Relaxed surfaces of Hf3GaC (Cmcm)

Miller indices refer to the conventional cell with roughly a = 3.4 Å, b = 11.4 Å, c = 8.9 Å. A slab's termination, or an adsorbate's site, needn't be the most stable one. Unless it was free, the lattice is the bulk crystal's, which may come from another functional.

A (112) slab (16 C, 16 Ga and 48 Hf atoms), relaxed in r2SCAN:
80
Lattice="11.1431 0 0 -2.0333 11.6553 0 0 0 25.4409" pbc="T T F"
C 5.492 0.315 7.843
C 8.973 11.582 7.87
Ga 1.686 3.321 8.189
Ga 0.773 8.774 8.198
Hf 4.169 1.806 8.284
Hf 3.185 7.5 8.359
Hf 7.324 0.826 8.692
Hf 10.5 1.75 8.731
Hf 6.346 6.631 8.812
Hf 9.403 7.595 8.785
Hf -0.335 11.31 8.836
Hf 8.776 4.655 8.986
Hf 0.684 5.74 9.016
Hf 7.759 10.38 9.048
Ga 6.311 3.43 9.335
Hf 2.818 10.606 9.304
Hf 3.819 4.802 9.447
Ga 5.307 9.141 9.378
C 3.506 0.618 10.035
C 9.139 0.581 10.081
C 2.52 6.491 10.144
C 8.103 6.408 10.162
Hf 2.18 2.283 10.784
Ga -0.244 3.717 10.755
Ga -1.272 9.536 10.793
Hf 1.165 8.135 10.909
Hf 5.322 1.497 11.241
Hf 8.408 2.403 11.236
Hf 4.326 7.281 11.32
Hf 7.417 8.198 11.352
Hf 6.747 5.252 11.547
Hf 5.694 11.089 11.482
Hf 10.864 0.408 11.574
Hf 9.894 6.197 11.555
Hf 0.815 11.22 11.946
Hf 1.842 5.394 12.008
Ga 4.276 3.995 12.099
Ga 3.261 9.798 12.066
C 1.517 1.24 12.666
C 7.064 1.247 12.667
C 0.476 7.057 12.775
C 6.072 7.05 12.774
Ga 8.86 4.302 13.342
Hf 0.151 2.903 13.432
Ga 7.842 10.154 13.375
Hf -0.855 8.732 13.495
Hf 3.242 2.1 13.886
Hf 6.389 3.045 13.894
Hf 2.273 7.889 13.866
Hf 5.409 8.863 13.959
Hf 5.719 0.099 14.089
Hf 8.81 1.016 14.121
Hf 4.728 5.893 14.205
Hf 7.815 6.799 14.199
Hf 0.828 0.161 14.532
Ga 1.232 10.416 14.648
Ga 2.237 4.58 14.686
Hf -0.187 6.014 14.656
C 10.616 1.806 15.297
C 5.033 1.888 15.279
C 3.998 7.715 15.36
C 9.63 7.679 15.406
Hf 9.317 3.495 15.994
Ga 6.825 4.866 16.106
Hf 8.285 9.346 16.137
Ga 5.796 10.811 16.063
Hf 1.309 2.557 16.425
Hf 3.344 9.572 16.393
Hf 4.36 3.642 16.455
Hf 6.79 1.665 16.628
Hf 0.295 8.642 16.605
Hf 3.733 0.701 16.656
Hf 2.637 6.547 16.71
Hf 5.812 7.471 16.749
Hf 9.951 0.797 17.082
Hf 8.967 6.49 17.156
Ga -0.813 11.178 17.243
Ga 0.307 4.976 17.251
C 7.644 7.981 17.598
C 2.13 8.37 17.57

A (152) slab (12 C, 12 Ga and 36 Hf atoms), relaxed in r2SCAN:
60
Lattice="10.1473 0 0 -4.5652 9.6441 0 0 0 24.5665" pbc="T T F"
Ga -3.126 6.652 7.64
Hf 0.291 1.95 7.728
Hf 7.935 3.82 7.658
C -0.033 4.075 7.974
Hf 0.613 9.503 7.98
Hf 4.776 8.459 8.079
C 2.684 8.927 8.119
Ga 2.976 1.642 8.237
Hf 2.111 4.344 8.48
Hf -0.477 6.246 8.53
Ga 4.467 5.874 9.136
Hf 7.712 1.177 9.184
Hf 5.141 3.036 9.297
C 0.017 8.178 9.605
Hf -2.226 8.693 9.573
C 7.332 3.368 9.703
Hf 2.239 7.583 9.731
Ga 0.145 0.727 10.137
Hf -0.591 3.625 10.199
Hf 7.137 5.579 10.21
Hf 4.861 0.384 11.002
Hf 2.338 2.345 10.978
Ga 1.6 5.187 11.018
Hf 5.138 7.877 11.29
C 4.574 2.607 11.401
C -2.791 7.477 11.435
Hf -0.58 6.977 11.543
Ga 7.563 0.009 11.763
Hf 6.802 2.874 11.834
Hf 4.256 4.826 11.87
Hf -0.463 1.633 12.733
Hf -2.482 9.325 12.697
Ga -1.224 4.498 12.804
Hf 2.354 7.174 13.023
C 4.565 6.675 13.131
C 1.765 1.9 13.165
Hf 6.783 6.274 13.276
Ga 0.174 8.965 13.549
Hf 4.001 2.162 13.588
Hf 1.478 4.123 13.564
Hf 6.931 0.882 14.367
Ga 6.194 3.78 14.429
Hf 4.784 8.572 14.356
Hf -0.465 6.568 14.835
C 9.155 1.139 14.863
Hf 4 5.458 14.994
C 1.757 5.973 14.961
Hf 1.198 1.471 15.269
Hf -1.372 3.33 15.383
Ga -2.692 8.278 15.431
Hf 2.251 7.905 16.037
Hf 4.229 0.163 16.086
Ga 3.364 2.865 16.33
C -0.91 5.224 16.448
Hf 7.145 5.692 16.487
C 6.372 0.432 16.592
Hf 1.161 4.649 16.587
Hf 6.049 2.557 16.839
Hf 8.551 0.687 16.909
Ga 4.9 7.499 16.927

A (012) slab (10 C, 10 Ga and 30 Hf atoms), relaxed in r2SCAN:
50
Lattice="3.3658 0 0 0 24.3611 0 0 0 25.32" pbc="T T F"
Ga 0 0.362 7.702
Hf 1.683 7.603 7.747
C 0 8.828 8.322
Hf 1.683 19.657 8.506
C 0 21.094 8.475
Hf 1.683 2.413 8.579
Hf 1.683 22.672 8.678
Hf 1.683 15.562 8.833
Hf 1.683 10.063 9.332
Ga 1.683 5.405 9.456
Hf 0 13.026 9.538
Ga 0 17.649 9.549
Hf 0 7.585 10.41
C 1.683 14.199 10.525
Hf 0 0.541 10.584
C 1.683 2.056 10.73
Hf 0 20.834 10.814
Hf 0 3.587 10.86
Ga 0 10.742 11.498
Hf 0 15.388 11.509
Ga 1.683 22.891 11.64
Hf 1.683 18.287 11.726
Hf 1.683 12.834 12.342
Hf 1.683 5.815 12.523
C 0 7.325 12.66
C 0 19.506 12.66
Hf 1.683 8.836 12.797
Hf 1.683 1.817 12.978
Hf 1.683 20.725 13.594
Ga 1.683 16.12 13.68
Ga 0 3.908 13.822
Hf 0 23.623 13.811
Hf 0 11.063 14.46
Hf 0 18.177 14.506
C 1.683 12.595 14.59
Hf 0 14.11 14.736
C 1.683 0.452 14.795
Hf 0 7.065 14.91
Hf 0 1.624 15.782
Ga 0 21.363 15.771
Ga 1.683 9.245 15.864
Hf 1.683 4.587 15.988
Hf 1.683 23.45 16.487
Hf 1.683 16.34 16.642
Hf 1.683 12.238 16.741
C 0 17.918 16.845
Hf 1.683 19.354 16.814
C 0 5.823 16.998
Hf 1.683 7.047 17.573
Ga 0 14.288 17.618

A (061) slab (12 C, 12 Ga and 36 Hf atoms), relaxed in r2SCAN with the first 30 atoms held:
60
Lattice="3.3658 0 0 1.6829 27.2368 0 0 0 29.019" pbc="T T F"
C 3.366 11.047 11.79
Hf 1.683 1.658 12.292
Ga 3.366 22.499 12.274
Hf 1.683 15.295 12.382
Hf 3.366 4.42 12.648
C 3.366 6.704 12.715
Hf 3.366 8.988 12.781
Hf 3.366 25.35 13.047
Hf 1.683 11.751 13.137
Ga 1.683 18.147 13.155
C 3.366 2.362 13.639
Ga 3.366 13.813 14.123
Hf 3.366 20.209 14.141
Hf 1.683 6.61 14.231
Hf 1.683 22.972 14.497
Hf 3.366 0.303 14.63
C 1.683 25.256 14.564
Hf 3.366 16.665 14.896
Hf 1.683 3.066 14.986
Ga 1.683 9.462 15.004
C 1.683 20.913 15.488
Ga 3.366 5.128 15.972
Hf 3.366 11.524 15.99
Hf 3.366 25.162 16.08
Hf 1.683 14.287 16.346
C 1.683 16.571 16.413
Hf 1.683 18.855 16.479
Hf 3.366 7.98 16.745
Hf 3.366 21.617 16.835
Ga 1.683 0.776 16.853
Ga 3.366 16.998 7.742
Hf 1.683 24.223 7.669
Hf 1.683 19.038 8.578
Hf 3.366 21.819 9.064
C 3.366 24.069 9.096
Hf 3.366 26.255 9.175
Hf 1.683 15.458 9.323
Ga 3.366 8.312 9.586
C 3.366 19.742 9.924
Hf 1.683 10.354 10.423
Hf 1.683 23.992 10.618
C 3.366 15.363 10.841
Hf 3.366 13.113 10.877
Hf 3.366 17.668 10.922
Hf 1.683 6.784 11.18
Hf 1.683 20.423 11.32
Ga 1.683 26.846 11.325
C 1.683 12.222 17.364
Ga 1.683 23.598 17.708
Hf 3.366 2.854 17.866
Hf 3.366 16.488 17.946
Hf 1.683 5.628 18.164
C 1.683 7.916 18.285
Hf 1.683 10.159 18.256
Hf 3.366 12.93 18.71
C 1.683 3.555 19.256
Ga 1.683 14.97 19.548
Hf 3.366 7.811 19.798
Hf 3.366 4.376 20.477
Ga 1.683 6.355 21.466

A (112) slab (8 C, 8 Ga and 24 Hf atoms), relaxed in r2SCAN with the first 16 atoms held:
40
Lattice="5.9157 0 0 1.915 10.9773 0 0 0 24.7935" pbc="T T F"
Hf 4.44 3.581 10.643
Hf 4.034 6.81 10.671
Hf 6.84 5.66 10.865
Hf 6.434 8.889 10.892
Hf 5.883 0.832 11.345
Ga 1.782 3.013 11.426
C 4.958 5.286 12.073
C 5.916 10.775 12.073
Ga 2.218 7.56 12.72
Hf 4.034 9.741 12.801
Hf 3.482 1.684 13.254
Hf 3.076 4.913 13.281
Hf 5.883 3.763 13.475
Hf 5.477 6.992 13.503
Ga 0.825 1.116 14.036
Hf 6.84 9.912 13.955
Ga 2.191 0.318 7.525
Hf 3.979 2.481 7.708
Hf 5.431 5.472 8.139
Hf 5.022 8.662 8.107
Hf 7.342 10.73 8.346
Hf 1.909 7.543 8.356
Ga 2.724 4.914 8.687
Hf 0.912 2.676 8.757
C 4.937 1.663 9.461
C 5.929 7.175 9.477
Ga 3.184 9.46 10.107
Hf 3.057 0.658 10.225
C 3.976 3.367 14.689
C 4.985 8.892 14.727
Ga 1.277 5.708 15.347
Hf 3.131 7.862 15.467
Hf 2.06 3.068 15.779
Hf 4.471 10.862 15.967
Hf 4.922 1.857 16.068
Hf 4.55 5.104 16.074
Hf 5.997 8.036 16.509
Ga 1.847 10.215 16.554
C 3.046 1.686 16.942
C 4.319 6.974 16.948

A (132) slab (10 C, 10 Ga and 30 Hf atoms), relaxed in r2SCAN:
50
Lattice="7.5929 0 0 -3.1169 10.2046 0 0 0 25.3122" pbc="T T F"
Ga 3.264 1.723 7.689
Hf 0.502 1.821 7.762
Hf 4.253 8.734 7.981
C 0.077 3.871 8.305
Hf 5.404 3.409 8.384
Hf 2.218 4.355 8.386
C 2.224 8.923 8.446
Ga 4.442 6.095 8.714
Hf 0.06 9.227 8.757
Hf -0.421 5.929 9.145
Hf 5.731 0.605 9.546
Ga 0.928 0.336 9.977
Hf 2.258 7.443 10
C 0.047 7.733 10.427
Hf 3.118 2.122 10.477
C 5.337 2.656 10.474
Hf -0.041 3.129 10.515
Hf -2.189 7.915 10.891
Ga 2.124 4.851 11.073
Hf 4.948 4.778 11.217
Hf 0.408 9.478 11.88
Ga 3.227 9.387 11.992
Hf -0.044 6.253 12.233
Hf 5.325 1.891 12.567
Hf 0.909 0.882 12.746
C 3.117 1.386 12.656
C 5.355 6.489 12.656
Hf 3.161 6.724 13.079
Ga -0.11 3.591 13.321
Hf 2.709 3.499 13.432
Hf -1.831 8.199 14.095
Ga 0.993 8.126 14.239
Hf 5.306 5.062 14.422
C 0.897 0.117 14.839
Hf 3.115 0.651 14.835
Hf 3.158 9.848 14.797
C 3.07 5.244 14.886
Ga 5.305 2.437 15.336
Hf 0.859 5.534 15.312
Hf 0.503 2.168 15.766
Hf 3.538 7.048 16.167
Hf 3.057 3.75 16.556
Ga -1.325 6.882 16.598
C 0.893 4.055 16.867
Hf 0.899 8.623 16.926
Hf -2.288 9.568 16.929
C 3.04 9.107 17.007
Hf -1.136 4.244 17.331
Ga 2.969 1.05 17.623
Hf 5.732 0.951 17.55

A (043) slab (10 C, 10 Ga and 30 Hf atoms), relaxed in r2SCAN with the first 21 atoms held:
50
Lattice="3.3658 0 0 1.6829 24.5943 0 0 0 26.3283" pbc="T T F"
Hf 1.683 20.798 11.136
Ga 3.366 18.525 11.383
Hf 1.683 3.922 11.595
Hf 3.366 6.618 11.789
C 3.366 22.105 11.911
Hf 1.683 12.999 12.032
Hf 3.366 15.694 12.226
Ga 1.683 1.091 12.439
Hf 1.683 23.412 12.685
C 3.366 4.64 12.935
Hf 3.366 10.462 13.184
Ga 1.683 8.19 13.43
Hf 1.683 18.181 13.643
Hf 3.366 20.876 13.837
C 1.683 11.77 13.958
Hf 3.366 2.663 14.08
Hf 1.683 5.358 14.274
Ga 1.683 15.35 14.486
Hf 3.366 13.077 14.733
C 3.366 18.899 14.982
Hf 1.683 0.127 15.231
Hf 3.366 0.125 7.593
Hf 1.683 2.63 7.842
C 1.683 0.725 8.906
Hf 1.683 6.48 9.197
Ga 3.366 4.248 9.346
Hf 3.366 14.31 9.588
C 3.366 7.804 9.754
Hf 1.683 16.892 9.847
Hf 3.366 23.378 10.033
Hf 3.366 1.443 10.25
Ga 3.366 11.453 10.371
Hf 1.683 9.139 10.579
C 1.683 14.964 10.88
Ga 1.683 22.447 15.447
Hf 3.366 7.84 15.638
Hf 1.683 10.528 15.853
C 3.366 1.464 16.099
Hf 3.366 16.901 16.108
Hf 1.683 19.636 16.349
Ga 3.366 5.032 16.531
Hf 1.683 2.772 16.666
C 1.683 8.562 16.997
Hf 1.683 14.359 17.304
Ga 3.366 12.046 17.538
Hf 1.683 6.648 18.044
C 3.366 15.66 18.114
Hf 3.366 9.214 18.296
Ga 3.366 19.162 18.547
Hf 1.683 17 18.745
